Relaxed structures from a DFT study of the reaction SiH2* → SiH* + H* (decomposition of an adsorbed fragment; the group's H moves to a surface Si atom that is two bonds from its site) bridging the two atoms of one dimer (Si and Si) on otherwise clean Si(001)-2×1

They can include metastable forms and reference structures, such as a clean host or a free molecule. Learned potentials proposed many of the starting structures, and made any amorphous part.

A slab (H34Si113), relaxed in r2SCAN+rVV10 with the first 64 atoms held:
147
Lattice="15.3748 0 0 0 15.3748 0 0 0 25" pbc="T T F"
H 1.922 0.789 6
H 5.766 0.789 6
H 9.609 0.789 6
H 13.453 0.789 6
H 1.922 3.055 6
H 5.766 3.055 6
H 9.609 3.055 6
H 13.453 3.055 6
H 1.922 4.633 6
H 5.766 4.633 6
H 9.609 4.633 6
H 13.453 4.633 6
H 1.922 6.899 6
H 5.766 6.899 6
H 9.609 6.899 6
H 13.453 6.899 6
H 1.922 8.476 6
H 5.766 8.476 6
H 9.609 8.476 6
H 13.453 8.476 6
H 1.922 10.742 6
H 5.766 10.742 6
H 9.609 10.742 6
H 13.453 10.742 6
H 1.922 12.32 6
H 5.766 12.32 6
H 9.609 12.32 6
H 13.453 12.32 6
H 1.922 14.586 6
H 5.766 14.586 6
H 9.609 14.586 6
H 13.453 14.586 6
Si 1.922 1.922 6.968
Si 5.766 1.922 6.968
Si 9.609 1.922 6.968
Si 13.453 1.922 6.968
Si 1.922 5.766 6.968
Si 5.766 5.766 6.968
Si 9.609 5.766 6.968
Si 13.453 5.766 6.968
Si 1.922 9.609 6.968
Si 5.766 9.609 6.968
Si 9.609 9.609 6.968
Si 13.453 9.609 6.968
Si 1.922 13.453 6.968
Si 5.766 13.453 6.968
Si 9.609 13.453 6.968
Si 13.453 13.453 6.968
Si 0 1.922 8.327
Si 3.844 1.922 8.327
Si 7.687 1.922 8.327
Si 11.531 1.922 8.327
Si 0 5.766 8.327
Si 3.844 5.766 8.327
Si 7.687 5.766 8.327
Si 11.531 5.766 8.327
Si 0 9.609 8.327
Si 3.844 9.609 8.327
Si 7.687 9.609 8.327
Si 11.531 9.609 8.327
Si 0 13.453 8.327
Si 3.844 13.453 8.327
Si 7.687 13.453 8.327
Si 11.531 13.453 8.327
Si 3.907 0 9.681
Si 7.672 0 9.685
Si 11.594 0 9.683
Si 15.357 0 9.687
Si 3.863 3.843 9.684
Si 7.629 3.842 9.684
Si 11.549 3.84 9.682
Si 15.315 3.842 9.679
Si 3.91 7.687 9.686
Si 7.667 7.687 9.686
Si 11.582 7.687 9.687
Si 15.356 7.687 9.688
Si 3.864 11.532 9.684
Si 7.629 11.533 9.684
Si 11.55 11.534 9.681
Si 15.316 11.534 9.679
Si 1.952 -0.001 10.941
Si 1.894 3.843 10.938
Si 9.586 3.839 10.943
Si 1.953 7.687 10.941
Si 1.894 11.531 10.939
Si 9.587 11.531 10.942
Si 9.641 15.373 10.945
Si 9.629 7.686 10.953
Si 5.793 0.001 11.139
Si 13.479 0.001 11.146
Si 5.739 3.844 11.141
Si 13.428 3.835 11.132
Si 13.473 7.688 11.141
Si 5.739 11.531 11.141
Si 13.428 11.541 11.132
Si 5.794 7.688 11.152
Si 1.92 1.922 12.266
Si 9.607 1.919 12.274
Si 1.924 5.763 12.267
Si 9.579 5.757 12.265
Si 1.924 9.61 12.268
Si 9.579 9.615 12.265
Si 1.921 13.452 12.268
Si 9.608 13.451 12.272
Si 5.762 1.921 12.546
Si 13.468 5.754 12.536
Si 13.468 9.622 12.535
Si 5.763 13.455 12.546
Si 13.45 1.923 12.555
Si 5.773 5.758 12.557
Si 5.774 9.618 12.557
Si 13.45 13.454 12.555
Si 3.734 1.817 13.802
Si 11.42 1.802 13.815
Si 0.107 2.03 13.804
Si 7.786 2.023 13.806
Si 0.111 5.652 13.803
Si 7.81 5.669 13.8
Si 11.427 5.77 13.761
Si 3.74 5.874 13.803
Si 3.74 9.507 13.801
Si 11.426 9.61 13.76
Si 0.11 9.723 13.804
Si 7.81 9.709 13.8
Si 0.107 13.344 13.805
Si 7.789 13.354 13.803
Si 3.736 13.563 13.805
Si 11.42 13.578 13.815
Si 0.992 -0.001 14.539
Si 8.681 0.002 14.54
Si 2.849 3.848 14.54
Si 0.99 7.688 14.532
Si 2.851 11.533 14.54
Si 10.483 3.796 14.556
Si 10.483 11.585 14.557
Si 8.327 7.689 14.889
Si 10.764 7.69 14.923
Si 3.216 0.003 15.264
Si 10.904 0.002 15.283
Si 0.625 3.841 15.27
Si 8.269 3.841 15.261
Si 3.212 7.691 15.257
Si 0.624 11.533 15.272
Si 8.27 11.537 15.261
Si 9.523 7.687 16.882
H 9.554 6.449 17.697
H 9.551 8.919 17.707

A slab (H34Si113), relaxed in r2SCAN+rVV10 with the first 64 atoms held:
147
Lattice="15.3748 0 0 0 15.3748 0 0 0 25" pbc="T T F"
H 1.922 0.789 6
H 5.766 0.789 6
H 9.609 0.789 6
H 13.453 0.789 6
H 1.922 3.055 6
H 5.766 3.055 6
H 9.609 3.055 6
H 13.453 3.055 6
H 1.922 4.633 6
H 5.766 4.633 6
H 9.609 4.633 6
H 13.453 4.633 6
H 1.922 6.899 6
H 5.766 6.899 6
H 9.609 6.899 6
H 13.453 6.899 6
H 1.922 8.476 6
H 5.766 8.476 6
H 9.609 8.476 6
H 13.453 8.476 6
H 1.922 10.742 6
H 5.766 10.742 6
H 9.609 10.742 6
H 13.453 10.742 6
H 1.922 12.32 6
H 5.766 12.32 6
H 9.609 12.32 6
H 13.453 12.32 6
H 1.922 14.586 6
H 5.766 14.586 6
H 9.609 14.586 6
H 13.453 14.586 6
Si 1.922 1.922 6.968
Si 5.766 1.922 6.968
Si 9.609 1.922 6.968
Si 13.453 1.922 6.968
Si 1.922 5.766 6.968
Si 5.766 5.766 6.968
Si 9.609 5.766 6.968
Si 13.453 5.766 6.968
Si 1.922 9.609 6.968
Si 5.766 9.609 6.968
Si 9.609 9.609 6.968
Si 13.453 9.609 6.968
Si 1.922 13.453 6.968
Si 5.766 13.453 6.968
Si 9.609 13.453 6.968
Si 13.453 13.453 6.968
Si 0 1.922 8.327
Si 3.844 1.922 8.327
Si 7.687 1.922 8.327
Si 11.531 1.922 8.327
Si 0 5.766 8.327
Si 3.844 5.766 8.327
Si 7.687 5.766 8.327
Si 11.531 5.766 8.327
Si 0 9.609 8.327
Si 3.844 9.609 8.327
Si 7.687 9.609 8.327
Si 11.531 9.609 8.327
Si 0 13.453 8.327
Si 3.844 13.453 8.327
Si 7.687 13.453 8.327
Si 11.531 13.453 8.327
Si 3.862 0 9.688
Si 7.623 0 9.682
Si 11.547 0 9.685
Si 15.313 0 9.681
Si 3.904 3.842 9.678
Si 7.67 3.841 9.681
Si 11.591 3.842 9.684
Si 15.356 3.843 9.684
Si 3.862 7.687 9.688
Si 7.636 7.687 9.686
Si 11.551 7.687 9.687
Si 15.309 7.687 9.685
Si 3.904 11.533 9.678
Si 7.67 11.534 9.681
Si 11.59 11.532 9.684
Si 15.356 11.532 9.684
Si 1.891 0 10.942
Si 9.577 0 10.941
Si 1.952 3.843 10.938
Si 9.633 3.842 10.942
Si 1.89 7.687 10.942
Si 1.952 11.531 10.938
Si 9.633 11.533 10.942
Si 9.589 7.687 10.953
Si 5.74 0 11.146
Si 13.426 0 11.14
Si 5.791 3.834 11.13
Si 13.48 3.844 11.141
Si 5.746 7.687 11.139
Si 5.791 11.54 11.131
Si 13.48 11.53 11.141
Si 13.425 7.687 11.152
Si 1.924 1.924 12.267
Si 9.614 1.92 12.269
Si 1.921 5.763 12.267
Si 9.642 5.758 12.266
Si 1.921 9.611 12.267
Si 9.642 9.617 12.265
Si 1.924 13.451 12.268
Si 9.614 13.455 12.27
Si 13.457 1.92 12.548
Si 5.751 5.753 12.534
Si 5.751 9.621 12.534
Si 13.457 13.455 12.547
Si 5.77 1.923 12.555
Si 13.447 5.757 12.557
Si 13.447 9.618 12.558
Si 5.771 13.451 12.554
Si 0.11 1.817 13.804
Si 7.8 1.799 13.81
Si 3.74 2.032 13.802
Si 11.431 2.02 13.805
Si 3.735 5.653 13.802
Si 11.411 5.67 13.801
Si 7.792 5.768 13.759
Si 0.105 5.87 13.802
Si 0.105 9.503 13.802
Si 7.792 9.606 13.759
Si 3.735 9.723 13.803
Si 11.411 9.706 13.799
Si 3.741 13.344 13.803
Si 11.431 13.356 13.804
Si 0.11 13.557 13.804
Si 7.8 13.575 13.811
Si 2.858 0 14.531
Si 10.537 0.001 14.544
Si 0.995 3.845 14.541
Si 8.736 3.793 14.549
Si 2.858 7.688 14.531
Si 0.995 11.529 14.54
Si 8.735 11.581 14.55
Si 8.458 7.686 14.919
Si 10.891 7.688 14.889
Si 0.637 -0.001 15.255
Si 8.312 0 15.282
Si 3.221 3.842 15.269
Si 10.948 3.839 15.257
Si 0.636 7.686 15.255
Si 3.22 11.533 15.268
Si 10.948 11.536 15.255
Si 9.695 7.688 16.883
H 9.663 6.453 17.704
H 9.66 8.922 17.703

A slab (H34Si113), relaxed in r2SCAN+rVV10 with the first 64 atoms held:
147
Lattice="15.3748 0 0 0 15.3748 0 0 0 25" pbc="T T F"
H 1.922 0.789 6
H 5.766 0.789 6
H 9.609 0.789 6
H 13.453 0.789 6
H 1.922 3.055 6
H 5.766 3.055 6
H 9.609 3.055 6
H 13.453 3.055 6
H 1.922 4.633 6
H 5.766 4.633 6
H 9.609 4.633 6
H 13.453 4.633 6
H 1.922 6.899 6
H 5.766 6.899 6
H 9.609 6.899 6
H 13.453 6.899 6
H 1.922 8.476 6
H 5.766 8.476 6
H 9.609 8.476 6
H 13.453 8.476 6
H 1.922 10.742 6
H 5.766 10.742 6
H 9.609 10.742 6
H 13.453 10.742 6
H 1.922 12.32 6
H 5.766 12.32 6
H 9.609 12.32 6
H 13.453 12.32 6
H 1.922 14.586 6
H 5.766 14.586 6
H 9.609 14.586 6
H 13.453 14.586 6
Si 1.922 1.922 6.968
Si 5.766 1.922 6.968
Si 9.609 1.922 6.968
Si 13.453 1.922 6.968
Si 1.922 5.766 6.968
Si 5.766 5.766 6.968
Si 9.609 5.766 6.968
Si 13.453 5.766 6.968
Si 1.922 9.609 6.968
Si 5.766 9.609 6.968
Si 9.609 9.609 6.968
Si 13.453 9.609 6.968
Si 1.922 13.453 6.968
Si 5.766 13.453 6.968
Si 9.609 13.453 6.968
Si 13.453 13.453 6.968
Si 0 1.922 8.327
Si 3.844 1.922 8.327
Si 7.687 1.922 8.327
Si 11.531 1.922 8.327
Si 0 5.766 8.327
Si 3.844 5.766 8.327
Si 7.687 5.766 8.327
Si 11.531 5.766 8.327
Si 0 9.609 8.327
Si 3.844 9.609 8.327
Si 7.687 9.609 8.327
Si 11.531 9.609 8.327
Si 0 13.453 8.327
Si 3.844 13.453 8.327
Si 7.687 13.453 8.327
Si 11.531 13.453 8.327
Si 3.866 0 9.687
Si 7.633 0.001 9.689
Si 11.548 -0.001 9.685
Si 3.901 3.841 9.678
Si 7.66 3.843 9.679
Si 11.579 3.845 9.686
Si 15.354 3.843 9.683
Si 3.863 7.688 9.684
Si 7.642 7.687 9.691
Si 11.55 7.689 9.685
Si 15.314 7.689 9.678
Si 3.901 11.534 9.675
Si 7.676 11.53 9.689
Si 11.587 11.528 9.689
Si 15.356 11.533 9.684
Si 15.318 15.373 9.677
Si 1.894 0 10.939
Si 1.948 3.843 10.938
Si 9.618 3.847 10.944
Si 1.892 7.688 10.938
Si 1.951 11.533 10.939
Si 9.589 0.004 10.956
Si 9.596 7.678 10.965
Si 9.636 11.515 10.967
Si 5.744 0.005 11.147
Si 5.782 3.836 11.132
Si 13.474 3.844 11.134
Si 5.744 7.687 11.134
Si 13.432 7.695 11.135
Si 5.786 11.545 11.125
Si 13.48 11.534 11.141
Si 13.432 15.367 11.129
Si 1.924 1.921 12.266
Si 9.577 1.935 12.271
Si 1.919 5.766 12.263
Si 9.607 5.756 12.28
Si 1.918 9.611 12.264
Si 9.637 9.585 12.308
Si 1.925 13.454 12.266
Si 9.613 13.451 12.279
Si 13.468 1.912 12.528
Si 5.75 5.76 12.529
Si 13.458 5.769 12.533
Si 5.738 9.625 12.519
Si 13.453 9.618 12.549
Si 13.456 13.456 12.55
Si 5.771 1.924 12.559
Si 5.767 13.454 12.551
Si 0.108 1.809 13.8
Si 7.802 1.865 13.809
Si 3.738 2.033 13.801
Si 11.434 1.958 13.755
Si 3.733 5.656 13.797
Si 11.428 5.748 13.768
Si 7.776 5.751 13.766
Si 0.103 5.876 13.795
Si 0.105 9.504 13.798
Si 7.751 9.594 13.775
Si 3.73 9.725 13.799
Si 11.439 9.684 13.822
Si 3.739 13.349 13.803
Si 11.434 13.341 13.815
Si 0.109 13.56 13.802
Si 7.793 13.562 13.812
Si 2.856 0.005 14.538
Si 0.985 3.844 14.528
Si 2.853 7.69 14.528
Si 0.992 11.53 14.536
Si 10.499 15.346 14.534
Si 8.717 11.561 14.554
Si 8.401 3.83 14.945
Si 10.896 7.696 14.948
Si 10.789 3.848 15.007
Si 8.352 7.672 14.964
Si 8.286 0.017 15.239
Si 3.206 3.846 15.259
Si 0.63 7.688 15.254
Si 3.216 11.536 15.264
Si 10.934 11.52 15.252
Si 0.63 15.373 15.262
H 11.34 3.823 16.391
Si 9.632 7.671 16.901
H 9.628 9.178 17.071

A slab (H34Si113), relaxed in r2SCAN+rVV10 with the first 64 atoms held:
147
Lattice="15.3748 0 0 0 15.3748 0 0 0 25" pbc="T T F"
H 1.922 0.789 6
H 5.766 0.789 6
H 9.609 0.789 6
H 13.453 0.789 6
H 1.922 3.055 6
H 5.766 3.055 6
H 9.609 3.055 6
H 13.453 3.055 6
H 1.922 4.633 6
H 5.766 4.633 6
H 9.609 4.633 6
H 13.453 4.633 6
H 1.922 6.899 6
H 5.766 6.899 6
H 9.609 6.899 6
H 13.453 6.899 6
H 1.922 8.476 6
H 5.766 8.476 6
H 9.609 8.476 6
H 13.453 8.476 6
H 1.922 10.742 6
H 5.766 10.742 6
H 9.609 10.742 6
H 13.453 10.742 6
H 1.922 12.32 6
H 5.766 12.32 6
H 9.609 12.32 6
H 13.453 12.32 6
H 1.922 14.586 6
H 5.766 14.586 6
H 9.609 14.586 6
H 13.453 14.586 6
Si 1.922 1.922 6.968
Si 5.766 1.922 6.968
Si 9.609 1.922 6.968
Si 13.453 1.922 6.968
Si 1.922 5.766 6.968
Si 5.766 5.766 6.968
Si 9.609 5.766 6.968
Si 13.453 5.766 6.968
Si 1.922 9.609 6.968
Si 5.766 9.609 6.968
Si 9.609 9.609 6.968
Si 13.453 9.609 6.968
Si 1.922 13.453 6.968
Si 5.766 13.453 6.968
Si 9.609 13.453 6.968
Si 13.453 13.453 6.968
Si 0 1.922 8.327
Si 3.844 1.922 8.327
Si 7.687 1.922 8.327
Si 11.531 1.922 8.327
Si 0 5.766 8.327
Si 3.844 5.766 8.327
Si 7.687 5.766 8.327
Si 11.531 5.766 8.327
Si 0 9.609 8.327
Si 3.844 9.609 8.327
Si 7.687 9.609 8.327
Si 11.531 9.609 8.327
Si 0 13.453 8.327
Si 3.844 13.453 8.327
Si 7.687 13.453 8.327
Si 11.531 13.453 8.327
Si 3.887 0.009 9.707
Si 7.649 0.007 9.706
Si 11.544 0.011 9.699
Si 3.88 3.833 9.662
Si 7.64 3.835 9.659
Si 11.585 3.828 9.675
Si 15.349 3.837 9.683
Si 3.875 7.695 9.685
Si 7.652 7.698 9.688
Si 11.581 7.7 9.664
Si 15.336 7.696 9.669
Si 3.886 11.533 9.673
Si 7.662 11.524 9.693
Si 11.562 11.524 9.706
Si 15.328 11.524 9.704
Si 15.327 15.372 9.673
Si 1.902 0 10.942
Si 1.943 3.841 10.939
Si 9.603 3.792 10.888
Si 1.906 7.69 10.939
Si 9.635 7.728 10.921
Si 1.935 11.531 10.941
Si 9.591 0.034 11.005
Si 9.608 11.504 10.993
Si 5.756 3.819 11.096
Si 13.472 3.823 11.136
Si 5.756 7.711 11.139
Si 13.459 7.704 11.111
Si 5.766 11.549 11.123
Si 13.447 15.359 11.121
Si 5.779 0.03 11.19
Si 13.435 11.505 11.184
Si 9.663 5.744 12.088
Si 1.927 1.922 12.271
Si 1.932 5.765 12.261
Si 1.909 9.61 12.269
Si 1.917 13.453 12.268
Si 9.597 13.453 12.28
Si 9.593 1.973 12.362
Si 9.595 9.578 12.367
Si 13.463 1.887 12.539
Si 5.724 5.736 12.456
Si 13.504 5.782 12.479
Si 5.746 9.649 12.549
Si 5.797 1.977 12.615
Si 13.419 9.563 12.609
Si 5.763 13.456 12.557
Si 13.444 13.451 12.555
Si 7.827 5.774 13.486
Si 11.443 5.726 13.592
Si 0.107 1.8 13.802
Si 11.444 1.829 13.795
Si 3.737 2.05 13.814
Si 3.749 5.658 13.791
Si 0.116 5.872 13.787
Si 0.102 9.482 13.817
Si 3.726 9.736 13.802
Si 7.754 9.758 13.831
Si 3.732 13.35 13.801
Si 7.791 13.395 13.809
Si 11.41 13.519 13.802
Si 0.1 13.556 13.802
Si 7.801 2.135 13.997
Si 11.396 9.45 13.966
Si 2.862 0.01 14.537
Si 0.981 3.836 14.527
Si 2.869 7.693 14.522
Si 0.974 11.523 14.54
Si 8.693 0.051 14.572
Si 10.497 11.507 14.588
Si 8.219 7.655 14.761
Si 10.998 3.845 14.878
Si 10.592 7.406 14.981
Si 8.657 4.228 15.053
Si 10.91 15.366 15.206
Si 3.202 3.86 15.266
Si 0.65 7.669 15.265
Si 3.197 11.541 15.265
Si 8.282 11.576 15.261
Si 0.639 15.367 15.26
H 11.568 3.99 16.253
Si 8.99 6.289 16.481
H 8.993 6.426 17.971

A slab (H34Si113), relaxed in r2SCAN+rVV10 with the first 64 atoms held:
147
Lattice="15.3748 0 0 0 15.3748 0 0 0 25" pbc="T T F"
H 1.922 0.789 6
H 5.766 0.789 6
H 9.609 0.789 6
H 13.453 0.789 6
H 1.922 3.055 6
H 5.766 3.055 6
H 9.609 3.055 6
H 13.453 3.055 6
H 1.922 4.633 6
H 5.766 4.633 6
H 9.609 4.633 6
H 13.453 4.633 6
H 1.922 6.899 6
H 5.766 6.899 6
H 9.609 6.899 6
H 13.453 6.899 6
H 1.922 8.476 6
H 5.766 8.476 6
H 9.609 8.476 6
H 13.453 8.476 6
H 1.922 10.742 6
H 5.766 10.742 6
H 9.609 10.742 6
H 13.453 10.742 6
H 1.922 12.32 6
H 5.766 12.32 6
H 9.609 12.32 6
H 13.453 12.32 6
H 1.922 14.586 6
H 5.766 14.586 6
H 9.609 14.586 6
H 13.453 14.586 6
Si 1.922 1.922 6.968
Si 5.766 1.922 6.968
Si 9.609 1.922 6.968
Si 13.453 1.922 6.968
Si 1.922 5.766 6.968
Si 5.766 5.766 6.968
Si 9.609 5.766 6.968
Si 13.453 5.766 6.968
Si 1.922 9.609 6.968
Si 5.766 9.609 6.968
Si 9.609 9.609 6.968
Si 13.453 9.609 6.968
Si 1.922 13.453 6.968
Si 5.766 13.453 6.968
Si 9.609 13.453 6.968
Si 13.453 13.453 6.968
Si 0 1.922 8.327
Si 3.844 1.922 8.327
Si 7.687 1.922 8.327
Si 11.531 1.922 8.327
Si 0 5.766 8.327
Si 3.844 5.766 8.327
Si 7.687 5.766 8.327
Si 11.531 5.766 8.327
Si 0 9.609 8.327
Si 3.844 9.609 8.327
Si 7.687 9.609 8.327
Si 11.531 9.609 8.327
Si 0 13.453 8.327
Si 3.844 13.453 8.327
Si 7.687 13.453 8.327
Si 11.531 13.453 8.327
Si 3.881 0.008 9.705
Si 7.633 0.006 9.702
Si 11.526 0.008 9.705
Si 3.894 3.831 9.667
Si 7.652 3.833 9.665
Si 11.6 3.831 9.666
Si 15.365 3.84 9.677
Si 3.861 7.693 9.68
Si 7.638 7.694 9.68
Si 11.571 7.701 9.668
Si 15.323 7.697 9.673
Si 3.893 11.536 9.677
Si 7.68 11.528 9.7
Si 11.576 11.525 9.703
Si 15.333 11.524 9.701
Si 15.321 15.369 9.674
Si 1.898 -0.001 10.94
Si 1.954 3.841 10.94
Si 9.629 3.8 10.884
Si 1.895 7.69 10.94
Si 9.611 7.722 10.914
Si 1.939 11.531 10.941
Si 9.562 0.035 11.011
Si 9.635 11.507 11.003
Si 5.769 3.808 11.11
Si 13.49 3.836 11.118
Si 5.74 7.699 11.124
Si 13.445 7.715 11.124
Si 5.781 11.559 11.127
Si 13.434 15.349 11.119
Si 5.765 0.033 11.191
Si 13.449 11.499 11.184
Si 9.665 5.746 12.092
Si 1.935 1.92 12.269
Si 9.561 1.985 12.348
Si 1.933 5.766 12.263
Si 1.899 9.61 12.27
Si 1.916 13.452 12.268
Si 9.602 13.456 12.309
Si 9.625 9.566 12.354
Si 13.497 1.895 12.502
Si 5.725 5.734 12.457
Si 13.505 5.783 12.477
Si 5.713 9.641 12.52
Si 5.816 1.965 12.639
Si 13.394 9.573 12.634
Si 13.445 13.444 12.56
Si 5.765 13.465 12.571
Si 7.827 5.754 13.486
Si 11.448 5.748 13.592
Si 11.483 1.921 13.735
Si 0.118 1.801 13.799
Si 3.743 2.042 13.817
Si 3.751 5.656 13.793
Si 0.115 5.875 13.788
Si 0.091 9.485 13.818
Si 3.712 9.734 13.801
Si 7.717 9.656 13.785
Si 11.428 13.328 13.84
Si 3.726 13.352 13.808
Si 0.102 13.553 13.804
Si 7.785 13.603 13.85
Si 7.842 2.021 14.004
Si 11.349 9.566 13.972
Si 2.85 0.011 14.543
Si 0.983 3.841 14.525
Si 2.863 7.687 14.524
Si 0.973 11.519 14.545
Si 8.703 11.602 14.606
Si 10.528 15.346 14.569
Si 8.273 7.618 14.767
Si 10.947 3.879 14.878
Si 10.639 7.445 14.982
Si 8.604 4.181 15.054
Si 8.325 0.06 15.269
Si 3.203 3.855 15.264
Si 0.644 7.672 15.268
Si 3.197 11.539 15.27
Si 10.914 11.508 15.283
Si 0.626 15.368 15.266
H 11.548 3.962 16.243
Si 9.049 6.249 16.471
H 9.047 6.376 17.962

A slab (H34Si113), relaxed in r2SCAN+rVV10 with the first 64 atoms held:
147
Lattice="15.3748 0 0 0 15.3748 0 0 0 25" pbc="T T F"
H 1.922 0.789 6
H 5.766 0.789 6
H 9.609 0.789 6
H 13.453 0.789 6
H 1.922 3.055 6
H 5.766 3.055 6
H 9.609 3.055 6
H 13.453 3.055 6
H 1.922 4.633 6
H 5.766 4.633 6
H 9.609 4.633 6
H 13.453 4.633 6
H 1.922 6.899 6
H 5.766 6.899 6
H 9.609 6.899 6
H 13.453 6.899 6
H 1.922 8.476 6
H 5.766 8.476 6
H 9.609 8.476 6
H 13.453 8.476 6
H 1.922 10.742 6
H 5.766 10.742 6
H 9.609 10.742 6
H 13.453 10.742 6
H 1.922 12.32 6
H 5.766 12.32 6
H 9.609 12.32 6
H 13.453 12.32 6
H 1.922 14.586 6
H 5.766 14.586 6
H 9.609 14.586 6
H 13.453 14.586 6
Si 1.922 1.922 6.968
Si 5.766 1.922 6.968
Si 9.609 1.922 6.968
Si 13.453 1.922 6.968
Si 1.922 5.766 6.968
Si 5.766 5.766 6.968
Si 9.609 5.766 6.968
Si 13.453 5.766 6.968
Si 1.922 9.609 6.968
Si 5.766 9.609 6.968
Si 9.609 9.609 6.968
Si 13.453 9.609 6.968
Si 1.922 13.453 6.968
Si 5.766 13.453 6.968
Si 9.609 13.453 6.968
Si 13.453 13.453 6.968
Si 0 1.922 8.327
Si 3.844 1.922 8.327
Si 7.687 1.922 8.327
Si 11.531 1.922 8.327
Si 0 5.766 8.327
Si 3.844 5.766 8.327
Si 7.687 5.766 8.327
Si 11.531 5.766 8.327
Si 0 9.609 8.327
Si 3.844 9.609 8.327
Si 7.687 9.609 8.327
Si 11.531 9.609 8.327
Si 0 13.453 8.327
Si 3.844 13.453 8.327
Si 7.687 13.453 8.327
Si 11.531 13.453 8.327
Si 3.863 0.003 9.683
Si 15.362 3.841 9.684
Si 3.921 3.851 9.693
Si 7.677 3.85 9.698
Si 11.578 3.851 9.701
Si 3.854 7.679 9.68
Si 7.617 7.675 9.672
Si 11.546 7.677 9.68
Si 15.316 7.68 9.674
Si 3.898 11.537 9.672
Si 7.654 11.546 9.666
Si 11.599 11.539 9.666
Si 15.367 11.541 9.673
Si 7.653 15.364 9.708
Si 11.549 15.368 9.698
Si 15.301 15.366 9.695
Si 1.891 0.002 10.939
Si 1.959 3.842 10.941
Si 9.569 7.647 10.922
Si 1.889 7.685 10.939
Si 1.951 11.534 10.939
Si 9.631 11.582 10.888
Si 9.625 3.871 10.994
Si 9.613 15.341 11.006
Si 5.742 0.015 11.138
Si 13.483 3.826 11.138
Si 5.73 7.669 11.127
Si 13.434 7.665 11.123
Si 5.775 11.55 11.12
Si 13.491 11.556 11.111
Si 5.812 3.869 11.171
Si 13.41 15.345 11.175
Si 9.556 9.631 12.089
Si 1.927 1.922 12.27
Si 9.622 1.921 12.28
Si 1.936 5.764 12.267
Si 1.912 9.61 12.263
Si 1.915 13.455 12.266
Si 9.624 5.797 12.367
Si 9.625 13.401 12.362
Si 13.474 5.741 12.547
Si 5.714 9.605 12.48
Si 13.495 9.627 12.457
Si 5.753 13.472 12.537
Si 5.773 1.936 12.558
Si 13.456 1.906 12.559
Si 5.801 5.797 12.611
Si 13.42 13.411 12.615
Si 11.392 9.596 13.485
Si 7.775 9.652 13.592
Si 0.112 1.809 13.808
Si 7.809 1.864 13.803
Si 3.742 2.032 13.808
Si 11.427 1.973 13.81
Si 11.467 5.62 13.829
Si 3.744 5.665 13.814
Si 0.12 5.866 13.798
Si 0.093 9.503 13.794
Si 3.729 9.717 13.791
Si 3.733 13.348 13.795
Si 7.772 13.54 13.793
Si 0.106 13.553 13.808
Si 7.824 5.918 13.968
Si 11.416 13.246 13.998
Si 2.854 0.001 14.538
Si 0.998 3.839 14.542
Si 2.843 7.692 14.536
Si 0.995 11.524 14.534
Si 8.735 3.867 14.594
Si 10.515 15.325 14.576
Si 10.99 7.717 14.761
Si 8.227 11.529 14.881
Si 8.618 7.968 14.979
Si 10.568 11.145 15.052
Si 8.298 0.009 15.199
Si 3.221 3.845 15.268
Si 10.952 3.797 15.259
Si 0.616 7.688 15.256
Si 3.22 11.529 15.255
Si 0.631 15.37 15.266
H 7.66 11.383 16.256
Si 10.225 9.082 16.482
H 10.22 8.938 17.972
